Relaxed structures from a DFT study of Li on Ga's site next to a vacancy of N in GaN (P63mc)

They can include metastable forms and reference structures, such as a clean host or a free molecule. Learned potentials proposed many of the starting structures, and made any amorphous part.

A periodic cell (Ga77LiN77, charge -1), relaxed in HSE06:
155
Lattice="11.1438 -2.7574 5.1846 -1.592 -8.2721 10.3692 6.3679 -5.5148 -10.3692" pbc="T T T"
N 7.94 -6.404 -8.412
Ga 6.368 -7.349 -7.781
N 6.367 -7.355 -5.824
N 9.543 -7.35 -5.823
N 12.717 -7.348 -5.818
N 4.784 -4.592 -5.817
Ga 6.369 -9.195 -5.182
Ga 4.779 -6.437 -5.182
Ga 7.954 -6.436 -5.184
Ga 11.14 -6.433 -5.187
N 6.373 -9.191 -3.239
N 9.557 -9.189 -3.232
N 12.743 -9.188 -3.233
N 15.939 -9.16 -3.229
N 4.778 -6.437 -3.227
N 7.964 -6.433 -3.229
N 11.157 -6.434 -3.229
N 3.186 -3.679 -3.229
N 6.368 -3.677 -3.214
Ga 4.774 -10.113 -2.555
Ga 7.958 -10.113 -2.591
Ga 11.149 -10.107 -2.594
Ga 14.341 -10.093 -2.597
Ga 6.371 -7.363 -2.583
Ga 9.559 -7.353 -2.592
Ga 12.759 -7.351 -2.597
Ga 15.987 -7.315 -2.595
Ga 4.774 -4.6 -2.583
Ga 7.963 -4.598 -2.585
N 6.432 -12.905 -0.656
N 4.776 -10.039 -0.656
N 7.968 -10.108 -0.639
N 11.151 -10.106 -0.639
N 14.333 -10.106 -0.642
N 9.559 -7.351 -0.637
N 12.743 -7.351 -0.64
N 3.172 -7.343 -0.632
N 6.384 -7.344 -0.631
N 4.779 -4.602 -0.63
N 7.965 -4.593 -0.634
N 11.146 -4.595 -0.643
N 3.189 -1.856 -0.631
Li 4.776 -11.95 -0.248
Ga 7.928 -11.963 -0.019
Ga 11.148 -11.948 0
Ga 14.333 -11.949 0.001
Ga 3.211 -9.216 -0.019
Ga 6.341 -9.217 -0.018
Ga 9.548 -9.195 -0.004
Ga 12.74 -9.19 0
Ga 4.778 -6.448 -0.005
Ga 7.963 -6.434 0.003
Ga 11.148 -6.432 -0.001
Ga 14.33 -6.43 0.001
Ga 3.184 -3.68 0.001
Ga 6.369 -3.677 0.004
Ga 1.587 -0.884 -0.018
N 14.32 -11.948 1.945
N 9.55 -3.684 1.947
N 9.544 -14.704 1.954
N 7.92 -11.948 1.957
N 11.129 -11.948 1.956
N 3.2 -9.224 1.956
N 6.35 -9.226 1.957
N 9.548 -9.194 1.954
N 12.736 -9.192 1.954
N 1.596 -6.443 1.956
N 4.775 -6.44 1.955
N 7.953 -6.445 1.959
N 11.144 -6.438 1.953
N 3.18 -3.671 1.958
N 6.367 -3.677 1.958
Ga 9.53 -12.867 2.588
Ga 12.733 -12.87 2.593
Ga 6.3 -12.832 2.589
Ga 4.774 -10.188 2.59
Ga 7.955 -10.114 2.587
Ga 11.142 -10.112 2.591
Ga 14.328 -10.12 2.601
Ga 3.192 -7.373 2.588
Ga 6.359 -7.373 2.589
Ga 9.551 -7.355 2.592
Ga 12.736 -7.354 2.595
Ga 1.593 -4.6 2.592
Ga 4.775 -4.597 2.592
Ga 7.963 -4.597 2.6
Ga 11.143 -4.592 2.595
Ga 3.172 -1.823 2.589
Ga 6.369 -1.833 2.598
N 14.263 -15.662 4.528
N 9.543 -12.865 4.545
N 12.729 -12.865 4.545
N 1.592 -10.11 4.544
N 7.959 -10.11 4.546
N 11.14 -10.111 4.546
N 3.186 -7.359 4.543
N 6.364 -7.363 4.546
N 9.552 -7.357 4.547
N 12.732 -7.354 4.549
N 1.594 -4.597 4.543
N 4.775 -4.597 4.547
N 11.143 -4.601 4.546
N 6.357 -12.864 4.552
N 4.774 -10.122 4.552
N 7.955 -4.614 4.552
Ga 12.768 -14.72 5.165
Ga 4.774 -11.95 5.208
Ga 11.147 -11.954 5.178
Ga 7.957 -11.947 5.182
Ga 3.181 -9.193 5.186
Ga 6.367 -9.196 5.183
Ga 9.552 -9.193 5.182
Ga 12.734 -9.193 5.184
Ga 1.592 -6.436 5.186
Ga 4.775 -6.435 5.183
Ga 7.959 -6.437 5.182
Ga 11.143 -6.426 5.181
Ga 3.184 -3.676 5.183
Ga 6.375 -3.672 5.176
Ga 9.556 -3.641 5.166
N 12.774 -14.705 7.141
N 11.147 -11.951 7.136
N 7.96 -11.949 7.137
N 3.183 -9.191 7.141
N 6.368 -9.19 7.138
N 9.553 -9.192 7.136
N 1.597 -6.432 7.129
N 4.779 -6.432 7.137
N 7.967 -6.425 7.139
N 11.145 -6.433 7.138
Ga 9.555 -12.867 7.776
Ga 12.74 -12.871 7.772
Ga 1.585 -10.107 7.787
Ga 4.774 -10.106 7.785
Ga 7.961 -10.109 7.779
Ga 11.144 -10.113 7.778
Ga -0.001 -7.353 7.815
Ga 9.554 -7.352 7.778
Ga 3.179 -7.348 7.785
Ga 6.372 -7.347 7.777
N 4.777 -10.11 9.735
N 7.962 -10.109 9.728
N 11.144 -10.11 9.727
N 6.375 -7.35 9.727
N 9.555 -7.354 9.728
N 3.202 -7.348 9.736
Ga 7.963 -11.945 10.374
Ga 11.143 -11.947 10.373
Ga 3.177 -9.187 10.365
Ga 6.37 -9.189 10.372
Ga 9.553 -9.191 10.386
N 11.143 -11.955 12.315
N 6.361 -9.189 12.315
N 9.551 -9.193 12.324
Ga 7.958 -10.111 12.999

A periodic cell (Ga77LiN77, net moment 1 μB), relaxed in HSE06:
155
Lattice="11.1438 -2.7574 5.1846 -1.592 -8.2721 10.3692 6.3679 -5.5148 -10.3692" pbc="T T T"
N 7.954 -6.506 -8.438
Ga 6.41 -7.345 -7.776
N 6.366 -7.358 -5.819
N 9.552 -7.356 -5.823
N 12.736 -7.355 -5.822
N 4.775 -4.591 -5.826
Ga 6.373 -9.187 -5.192
Ga 9.553 -9.184 -5.191
Ga 4.788 -6.449 -5.178
Ga 7.961 -6.403 -5.203
Ga 11.132 -6.429 -5.197
N 6.372 -9.191 -3.233
N 9.556 -9.194 -3.235
N 12.738 -9.192 -3.23
N 15.926 -9.185 -3.236
N 4.776 -6.432 -3.229
N 7.959 -6.445 -3.222
N 11.141 -6.432 -3.235
N 3.182 -3.677 -3.231
N 6.353 -3.669 -3.223
Ga 4.78 -10.095 -2.625
Ga 7.966 -10.11 -2.595
Ga 11.14 -10.113 -2.591
Ga 14.319 -10.124 -2.589
Ga 6.374 -7.35 -2.594
Ga 9.545 -7.355 -2.596
Ga 12.707 -7.358 -2.591
Ga 4.776 -4.592 -2.587
Ga 7.959 -4.597 -2.616
Ga 15.797 -7.418 -2.544
N 6.376 -12.871 -0.632
N 4.774 -10.1 -0.636
N 7.96 -10.107 -0.65
N 11.144 -10.111 -0.638
N 14.329 -10.107 -0.639
N 3.184 -7.352 -0.637
N 6.365 -7.356 -0.635
N 9.555 -7.354 -0.639
N 12.738 -7.352 -0.641
N 4.774 -4.597 -0.635
N 7.957 -4.597 -0.646
N 11.146 -4.597 -0.639
N 3.188 -1.837 -0.647
Ga 4.781 -11.952 -0.215
Ga 11.137 -11.951 0.006
Ga 7.976 -11.942 0.047
Ga 14.325 -11.949 -0.003
Ga 6.386 -9.191 -0.008
Ga 9.55 -9.192 0.006
Ga 12.732 -9.192 0.003
Ga 4.777 -6.432 0
Ga 7.963 -6.433 -0.01
Ga 11.141 -6.434 0
Ga 14.319 -6.427 0.012
Ga 3.185 -3.67 0.008
Ga 6.369 -3.677 -0.004
Ga 9.547 -3.682 -0.012
Ga 1.594 -0.935 0.047
N 8.019 -11.909 1.931
N 3.175 -9.192 1.948
N 6.368 -9.206 1.948
N 7.962 -6.436 1.95
N 9.551 -3.682 1.948
N 9.553 -14.708 1.955
N 11.161 -11.949 1.956
N 14.33 -11.945 1.955
N 9.556 -9.172 1.956
N 12.736 -9.188 1.955
N 1.587 -6.434 1.952
N 4.781 -6.443 1.956
N 11.147 -6.429 1.952
N 3.195 -3.693 1.956
N 6.371 -3.679 1.954
Ga 9.527 -12.853 2.581
Ga 12.733 -12.865 2.589
Ga 7.978 -10.152 2.594
Ga 11.137 -10.112 2.587
Ga 14.325 -10.103 2.591
Ga 4.772 -9.974 2.64
Ga 9.558 -7.351 2.594
Ga 12.733 -7.351 2.596
Ga 3.177 -7.326 2.594
Ga 6.379 -7.344 2.594
Ga 1.591 -4.584 2.586
Ga 4.778 -4.595 2.591
Ga 7.958 -4.597 2.589
Ga 11.148 -4.596 2.592
Ga 3.158 -1.826 2.581
Ga 6.354 -1.836 2.588
Li 6.577 -12.988 2.67
N 14.318 -15.629 4.548
N 9.555 -12.866 4.547
N 12.737 -12.867 4.548
N 1.591 -10.11 4.545
N 4.772 -10.112 4.543
N 11.145 -10.108 4.545
N 3.185 -7.356 4.543
N 6.369 -7.357 4.545
N 9.554 -7.35 4.548
N 12.736 -7.349 4.548
N 1.594 -4.597 4.543
N 4.779 -4.6 4.547
N 7.96 -4.595 4.547
N 11.141 -4.594 4.536
N 6.362 -12.864 4.613
N 7.965 -10.106 4.551
Ga 12.72 -14.699 5.173
Ga 4.814 -11.971 5.181
Ga 7.932 -11.964 5.168
Ga 11.13 -11.947 5.178
Ga 14.315 -11.941 5.175
Ga 3.174 -9.189 5.195
Ga 6.388 -9.196 5.191
Ga 9.55 -9.192 5.184
Ga 12.731 -9.186 5.181
Ga 1.593 -6.429 5.18
Ga 4.778 -6.434 5.185
Ga 7.964 -6.437 5.183
Ga 11.144 -6.429 5.192
Ga 6.365 -3.678 5.182
Ga 9.558 -3.693 5.177
N 12.731 -14.698 7.132
N 7.966 -11.944 7.149
N 11.146 -11.949 7.138
N 3.184 -9.19 7.135
N 6.365 -9.193 7.141
N 9.548 -9.194 7.142
N 1.597 -6.434 7.133
N 4.778 -6.435 7.136
N 7.959 -6.436 7.139
N 11.128 -6.446 7.143
Ga 9.546 -12.865 7.772
Ga 12.723 -12.861 7.784
Ga 1.594 -10.111 7.783
Ga 4.772 -10.113 7.782
Ga 7.96 -10.117 7.778
Ga 11.138 -10.109 7.775
Ga 0.02 -7.362 7.763
Ga 3.187 -7.353 7.781
Ga 6.364 -7.356 7.778
Ga 9.552 -7.359 7.78
N 4.776 -10.109 9.734
N 7.959 -10.109 9.739
N 11.144 -10.11 9.733
N 3.186 -7.356 9.721
N 6.368 -7.351 9.731
N 9.55 -7.355 9.739
Ga 11.138 -11.948 10.367
Ga 3.18 -9.188 10.375
Ga 6.363 -9.19 10.366
Ga 9.551 -9.192 10.368
N 11.147 -11.95 12.319
N 6.365 -9.191 12.325
N 9.554 -9.194 12.339
Ga 7.946 -10.121 12.928

A periodic cell (Ga77LiN77, charge +1), relaxed in HSE06:
155
Lattice="11.1438 -2.7574 5.1846 -1.592 -8.2721 10.3692 6.3679 -5.5148 -10.3692" pbc="T T T"
N 7.966 -6.446 -8.419
Ga 6.352 -6.973 -7.635
N 9.556 -7.352 -5.809
N 12.733 -7.353 -5.823
N 6.375 -7.342 -5.805
N 4.78 -4.601 -5.826
Ga 6.329 -9.217 -5.19
Ga 4.739 -6.43 -5.155
Ga 11.156 -6.424 -5.172
Ga 9.579 -9.175 -5.144
Ga 7.988 -6.423 -5.144
N 6.383 -9.185 -3.232
N 9.556 -9.187 -3.214
N 12.731 -9.171 -3.224
N 15.903 -9.185 -3.241
N 4.775 -6.435 -3.218
N 7.96 -6.436 -3.213
N 11.139 -6.428 -3.222
N 3.197 -3.676 -3.232
N 6.368 -3.677 -3.23
Ga 14.304 -10.153 -2.586
Ga 4.777 -10.113 -2.618
Ga 7.96 -10.108 -2.589
Ga 11.153 -10.119 -2.593
Ga 6.369 -7.36 -2.587
Ga 12.724 -7.35 -2.582
Ga 9.557 -7.348 -2.576
Ga 15.89 -7.305 -2.591
Ga 4.789 -4.596 -2.589
Ga 7.961 -4.589 -2.588
N 6.368 -12.874 -0.632
N 4.779 -10.114 -0.649
N 7.958 -10.115 -0.64
N 11.144 -10.116 -0.641
N 14.327 -10.107 -0.633
N 3.184 -7.353 -0.634
N 6.364 -7.355 -0.637
N 9.552 -7.353 -0.622
N 12.733 -7.35 -0.62
N 4.774 -4.596 -0.633
N 7.957 -4.594 -0.638
N 11.143 -4.597 -0.625
N 3.182 -1.842 -0.633
Ga 11.154 -11.957 -0.006
Ga 14.354 -11.967 -0.016
Ga 4.774 -11.946 -0.011
Ga 7.966 -11.95 -0.008
Ga 6.366 -9.196 -0.007
Ga 9.553 -9.204 -0.014
Ga 12.734 -9.204 -0.01
Ga 4.776 -6.438 -0.003
Ga 7.951 -6.429 -0.011
Ga 11.141 -6.431 0.005
Ga 14.331 -6.43 -0.006
Ga 3.196 -3.672 -0.014
Ga 6.373 -3.669 -0.009
Ga 1.604 -0.915 -0.015
N 7.97 -11.951 1.946
N 11.141 -11.953 1.95
N 3.189 -9.215 1.943
N 6.367 -9.197 1.946
N 9.549 -9.208 1.938
N 12.737 -9.205 1.948
N 1.593 -6.457 1.944
N 7.942 -6.429 1.94
N 6.375 -3.669 1.947
N 9.543 -3.667 1.945
N 9.543 -14.713 1.957
N 4.777 -11.96 1.952
N 14.322 -11.948 1.961
N 4.768 -6.434 1.954
N 11.14 -6.436 2.004
N 3.184 -3.671 1.951
Ga 9.499 -7.384 2.539
Ga 12.774 -7.38 2.532
Ga 11.142 -4.548 2.53
Ga 9.561 -12.868 2.596
Ga 12.737 -12.865 2.587
Ga 6.393 -12.819 2.598
Ga 4.785 -10.116 2.593
Ga 7.959 -10.111 2.592
Ga 11.141 -10.121 2.587
Ga 14.328 -10.127 2.593
Ga 3.213 -7.411 2.595
Ga 6.364 -7.363 2.593
Ga 4.837 -4.605 2.601
Ga 7.965 -4.595 2.588
Ga 3.199 -1.833 2.622
Ga 6.374 -1.83 2.593
Ga 1.919 -4.806 2.735
N 14.325 -15.625 4.548
N 6.37 -12.874 4.544
N 9.552 -12.866 4.548
N 12.733 -12.869 4.545
N 1.598 -10.112 4.547
N 4.777 -10.115 4.543
N 7.955 -10.113 4.533
N 11.147 -10.111 4.534
N 3.182 -7.355 4.542
N 6.362 -7.357 4.532
N 9.518 -7.372 4.522
N 12.749 -7.363 4.544
N 4.777 -4.595 4.547
N 7.96 -4.592 4.533
N 11.142 -4.58 4.542
N 1.609 -4.598 4.564
Ga 11.12 -6.447 4.696
Ga 12.73 -14.702 5.178
Ga 14.33 -11.96 5.168
Ga 4.779 -11.946 5.19
Ga 7.966 -11.939 5.195
Ga 11.144 -11.947 5.191
Ga 3.19 -9.199 5.189
Ga 6.372 -9.19 5.188
Ga 9.549 -9.215 5.225
Ga 12.729 -9.217 5.169
Ga 1.581 -6.472 5.215
Ga 4.781 -6.442 5.194
Ga 7.937 -6.426 5.226
Ga 6.375 -3.673 5.197
Ga 9.529 -3.669 5.167
N 12.721 -14.703 7.136
N 7.951 -11.961 7.142
N 11.154 -11.959 7.144
N 9.562 -9.257 7.11
N 3.184 -9.194 7.14
N 6.367 -9.191 7.134
N 4.757 -6.436 7.137
N 7.903 -6.391 7.11
N 1.59 -6.435 7.15
Ga 9.549 -12.859 7.778
Ga 12.729 -12.866 7.777
Ga 1.601 -10.108 7.773
Ga 4.788 -10.103 7.775
Ga 7.984 -10.096 7.761
Ga 11.094 -10.108 7.783
Ga 3.187 -7.355 7.782
Ga -0.006 -7.346 7.778
Ga 6.388 -7.337 7.762
Li 9.267 -7.515 7.88
N 4.775 -10.109 9.73
N 7.961 -10.107 9.726
N 11.147 -10.115 9.736
N 3.183 -7.357 9.734
N 6.369 -7.351 9.727
N 9.564 -7.348 9.788
Ga 7.955 -11.932 10.352
Ga 11.148 -11.946 10.359
Ga 3.193 -9.189 10.369
Ga 6.376 -9.184 10.357
Ga 9.552 -9.161 10.353
N 11.157 -11.945 12.321
N 6.363 -9.189 12.319
N 9.552 -9.203 12.332
Ga 7.956 -10.097 12.954

A periodic cell (Ga77LiN77, net moment 1 μB), relaxed in HSE06:
155
Lattice="11.1438 -2.7574 5.1846 -1.592 -8.2721 10.3692 6.3679 -5.5148 -10.3692" pbc="T T T"
N 7.972 -6.437 -8.421
Ga 6.375 -7.221 -7.728
N 6.375 -7.356 -5.825
N 9.557 -7.351 -5.82
N 12.736 -7.353 -5.824
N 4.78 -4.602 -5.824
Ga 6.331 -9.216 -5.188
Ga 9.565 -9.184 -5.17
Ga 4.759 -6.439 -5.18
Ga 7.973 -6.431 -5.171
Ga 11.152 -6.427 -5.179
N 6.38 -9.187 -3.223
N 9.554 -9.19 -3.227
N 12.733 -9.173 -3.227
N 15.924 -9.207 -3.237
N 4.778 -6.437 -3.23
N 7.958 -6.437 -3.227
N 11.143 -6.429 -3.227
N 3.189 -3.679 -3.231
N 6.366 -3.678 -3.231
Ga 14.314 -10.153 -2.592
Ga 4.774 -10.113 -2.618
Ga 7.961 -10.109 -2.592
Ga 11.152 -10.116 -2.598
Ga 6.37 -7.359 -2.59
Ga 9.555 -7.351 -2.59
Ga 12.732 -7.351 -2.589
Ga 15.915 -7.345 -2.591
Ga 4.783 -4.599 -2.595
Ga 7.961 -4.595 -2.592
N 6.37 -12.87 -0.637
N 4.777 -10.112 -0.647
N 7.962 -10.112 -0.638
N 11.144 -10.111 -0.641
N 14.326 -10.107 -0.635
N 6.367 -7.352 -0.637
N 9.552 -7.353 -0.635
N 12.735 -7.351 -0.63
N 3.184 -7.35 -0.636
N 4.776 -4.596 -0.639
N 7.959 -4.598 -0.638
N 11.144 -4.596 -0.634
N 3.187 -1.839 -0.639
Ga 11.153 -11.953 -0.007
Ga 14.355 -11.967 -0.019
Ga 4.775 -11.946 -0.009
Ga 7.965 -11.948 -0.004
Ga 6.366 -9.195 -0.008
Ga 9.554 -9.196 -0.006
Ga 12.738 -9.199 -0.008
Ga 4.777 -6.436 -0.002
Ga 7.958 -6.433 -0.004
Ga 11.142 -6.432 -0.004
Ga 14.331 -6.435 -0.005
Ga 3.198 -3.67 -0.009
Ga 6.373 -3.673 -0.006
Ga 1.606 -0.913 -0.01
N 7.963 -11.951 1.95
N 11.141 -11.95 1.95
N 3.186 -9.194 1.948
N 6.367 -9.195 1.945
N 9.551 -9.195 1.948
N 1.584 -6.427 1.948
N 7.955 -6.435 1.95
N 3.19 -3.669 1.948
N 6.369 -3.675 1.949
N 9.552 -14.707 1.953
N 4.777 -11.954 1.951
N 14.318 -11.945 1.962
N 12.735 -9.194 1.952
N 4.772 -6.433 1.953
N 11.141 -6.435 1.968
N 9.548 -3.677 1.95
Ga 9.557 -12.865 2.594
Ga 12.736 -12.866 2.588
Ga 6.377 -12.844 2.596
Ga 4.779 -10.11 2.591
Ga 7.959 -10.109 2.592
Ga 11.142 -10.115 2.59
Ga 14.327 -10.119 2.589
Ga 3.192 -7.368 2.594
Ga 6.367 -7.359 2.593
Ga 9.534 -7.364 2.576
Ga 12.748 -7.363 2.558
Ga 1.716 -4.661 2.643
Ga 4.804 -4.603 2.599
Ga 7.961 -4.598 2.59
Ga 11.143 -4.579 2.557
Ga 3.199 -1.832 2.604
Ga 6.374 -1.835 2.592
N 14.328 -15.629 4.548
N 6.37 -12.871 4.544
N 9.553 -12.865 4.547
N 12.735 -12.87 4.547
N 1.597 -10.114 4.548
N 4.776 -10.113 4.543
N 7.956 -10.11 4.534
N 11.148 -10.111 4.535
N 3.183 -7.352 4.543
N 6.365 -7.357 4.534
N 12.747 -7.356 4.548
N 1.597 -4.591 4.545
N 4.778 -4.595 4.547
N 7.961 -4.593 4.535
N 11.147 -4.586 4.547
N 9.545 -7.357 4.551
Ga 11.138 -6.437 4.969
Ga 12.735 -14.705 5.182
Ga 14.329 -11.954 5.173
Ga 4.778 -11.948 5.186
Ga 7.963 -11.94 5.192
Ga 11.145 -11.946 5.191
Ga 3.188 -9.194 5.184
Ga 6.372 -9.19 5.187
Ga 9.55 -9.208 5.23
Ga 12.729 -9.208 5.177
Ga 1.583 -6.451 5.19
Ga 4.782 -6.44 5.192
Ga 7.944 -6.429 5.23
Ga 6.374 -3.676 5.194
Ga 9.535 -3.675 5.177
N 12.739 -14.713 7.139
N 7.949 -11.962 7.14
N 11.159 -11.962 7.142
N 9.558 -9.263 7.114
N 3.183 -9.193 7.138
N 6.365 -9.193 7.135
N 1.588 -6.433 7.139
N 4.758 -6.436 7.138
N 7.9 -6.394 7.114
Ga 9.551 -12.858 7.773
Ga 12.737 -12.871 7.777
Ga 1.598 -10.11 7.771
Ga 4.786 -10.105 7.773
Ga 7.984 -10.095 7.764
Ga 11.102 -10.103 7.777
Ga 3.183 -7.352 7.775
Ga -0.005 -7.349 7.772
Ga 6.391 -7.339 7.764
Li 9.343 -7.474 7.853
N 4.776 -10.111 9.73
N 7.96 -10.112 9.729
N 11.147 -10.116 9.734
N 3.183 -7.354 9.73
N 6.366 -7.352 9.729
N 9.56 -7.35 9.796
Ga 7.959 -11.938 10.358
Ga 11.146 -11.946 10.361
Ga 3.193 -9.188 10.366
Ga 6.377 -9.186 10.359
Ga 9.552 -9.161 10.35
N 11.15 -11.951 12.323
N 6.366 -9.191 12.321
N 9.55 -9.204 12.332
Ga 7.96 -10.106 12.956

A periodic cell (Ga77LiN77, charge -1), relaxed in HSE06:
155
Lattice="11.1438 -2.7574 5.1846 -1.592 -8.2721 10.3692 6.3679 -5.5148 -10.3692" pbc="T T T"
N 7.961 -6.51 -8.436
Ga 6.405 -7.335 -7.782
N 4.79 -4.581 -5.856
N 6.367 -7.36 -5.821
N 9.555 -7.36 -5.821
N 12.736 -7.355 -5.824
Ga 6.368 -9.187 -5.188
Ga 4.79 -6.426 -5.204
Ga 7.961 -6.405 -5.205
Ga 11.136 -6.431 -5.193
N 6.365 -9.197 -3.229
N 9.555 -9.197 -3.234
N 12.739 -9.19 -3.232
N 15.939 -9.152 -3.233
N 4.777 -6.428 -3.241
N 7.96 -6.449 -3.221
N 11.147 -6.434 -3.231
N 3.184 -3.675 -3.243
N 6.357 -3.669 -3.218
Ga 4.777 -10.115 -2.592
Ga 7.962 -10.112 -2.592
Ga 11.145 -10.112 -2.593
Ga 14.343 -10.09 -2.595
Ga 6.37 -7.354 -2.598
Ga 9.55 -7.356 -2.596
Ga 12.736 -7.352 -2.595
Ga 15.966 -7.293 -2.632
Ga 4.775 -4.591 -2.592
Ga 7.96 -4.599 -2.616
N 3.187 -1.834 -0.652
N 6.342 -12.851 -0.598
N 4.768 -10.113 -0.627
N 7.959 -10.107 -0.649
N 11.144 -10.111 -0.639
N 14.332 -10.104 -0.641
N 6.363 -7.358 -0.638
N 9.556 -7.354 -0.638
N 12.74 -7.352 -0.642
N 3.183 -7.349 -0.643
N 4.773 -4.596 -0.637
N 7.959 -4.599 -0.644
N 11.146 -4.594 -0.636
Ga 11.135 -11.953 0.002
Ga 7.962 -11.946 0.048
Ga 14.329 -11.945 -0.003
Ga 6.373 -9.199 -0.002
Ga 9.547 -9.195 0.006
Ga 12.736 -9.191 -0.002
Ga 4.776 -6.434 -0.001
Ga 7.959 -6.437 -0.007
Ga 11.145 -6.434 -0.002
Ga 14.337 -6.432 -0.014
Ga 3.183 -3.667 0.006
Ga 6.369 -3.677 -0.006
Ga 9.548 -3.678 -0.006
Ga 1.592 -0.921 0.048
Ga 4.756 -11.937 0.053
N 8.024 -11.913 1.933
N 3.175 -9.193 1.948
N 9.557 -14.71 1.953
N 11.162 -11.951 1.953
N 14.335 -11.948 1.954
N 6.347 -9.233 1.95
N 9.554 -9.174 1.956
N 12.736 -9.188 1.952
N 1.591 -6.435 1.952
N 4.779 -6.446 1.953
N 7.951 -6.446 1.952
N 11.146 -6.428 1.951
N 3.197 -3.695 1.956
N 6.371 -3.681 1.952
N 9.55 -3.677 1.953
Ga 9.527 -12.855 2.581
Ga 12.737 -12.865 2.589
Ga 4.748 -10.183 2.551
Ga 7.964 -10.153 2.586
Ga 11.136 -10.113 2.584
Ga 14.33 -10.105 2.584
Ga 3.184 -7.353 2.591
Ga 6.361 -7.382 2.588
Ga 9.554 -7.351 2.592
Ga 12.736 -7.349 2.589
Ga 1.591 -4.588 2.587
Ga 4.779 -4.603 2.589
Ga 7.957 -4.603 2.589
Ga 11.146 -4.592 2.594
Ga 3.16 -1.827 2.582
Ga 6.36 -1.837 2.588
Li 6.538 -12.967 2.653
N 9.556 -12.869 4.547
N 12.734 -12.864 4.544
N 1.587 -10.107 4.541
N 4.771 -10.13 4.512
N 7.965 -10.108 4.548
N 11.144 -10.106 4.543
N 3.183 -7.356 4.545
N 6.367 -7.36 4.543
N 9.553 -7.349 4.546
N 12.736 -7.347 4.544
N 1.592 -4.6 4.546
N 4.779 -4.601 4.546
N 7.962 -4.595 4.546
N 11.14 -4.593 4.537
N 14.326 -15.618 4.558
N 6.365 -12.868 4.617
Ga 12.725 -14.7 5.179
Ga 4.813 -11.97 5.181
Ga 7.933 -11.966 5.164
Ga 11.132 -11.947 5.177
Ga 14.318 -11.942 5.18
Ga 3.189 -9.201 5.169
Ga 6.369 -9.207 5.165
Ga 9.546 -9.192 5.18
Ga 12.732 -9.185 5.18
Ga 1.589 -6.435 5.187
Ga 4.777 -6.438 5.181
Ga 7.96 -6.436 5.181
Ga 11.143 -6.425 5.191
Ga 3.184 -3.673 5.178
Ga 6.368 -3.677 5.181
Ga 9.559 -3.678 5.183
N 12.734 -14.696 7.132
N 7.967 -11.945 7.148
N 11.14 -11.944 7.135
N 3.186 -9.192 7.123
N 6.364 -9.19 7.128
N 9.547 -9.191 7.138
N 1.585 -6.438 7.142
N 4.776 -6.434 7.134
N 7.961 -6.421 7.138
N 11.13 -6.444 7.142
Ga 9.547 -12.865 7.774
Ga 12.724 -12.86 7.772
Ga 1.594 -10.108 7.774
Ga 4.774 -10.11 7.778
Ga 7.957 -10.114 7.771
Ga 11.14 -10.106 7.772
Ga 3.182 -7.356 7.775
Ga 6.369 -7.351 7.771
Ga 9.55 -7.353 7.776
Ga -0.007 -7.348 7.807
N 4.778 -10.108 9.733
N 7.959 -10.108 9.731
N 11.142 -10.109 9.729
N 3.182 -7.356 9.718
N 6.37 -7.351 9.728
N 9.55 -7.355 9.733
Ga 11.142 -11.944 10.373
Ga 3.179 -9.188 10.373
Ga 6.367 -9.189 10.37
Ga 9.55 -9.192 10.369
N 11.144 -11.939 12.328
N 6.372 -9.193 12.327
N 9.55 -9.194 12.326
Ga 7.961 -10.111 12.962
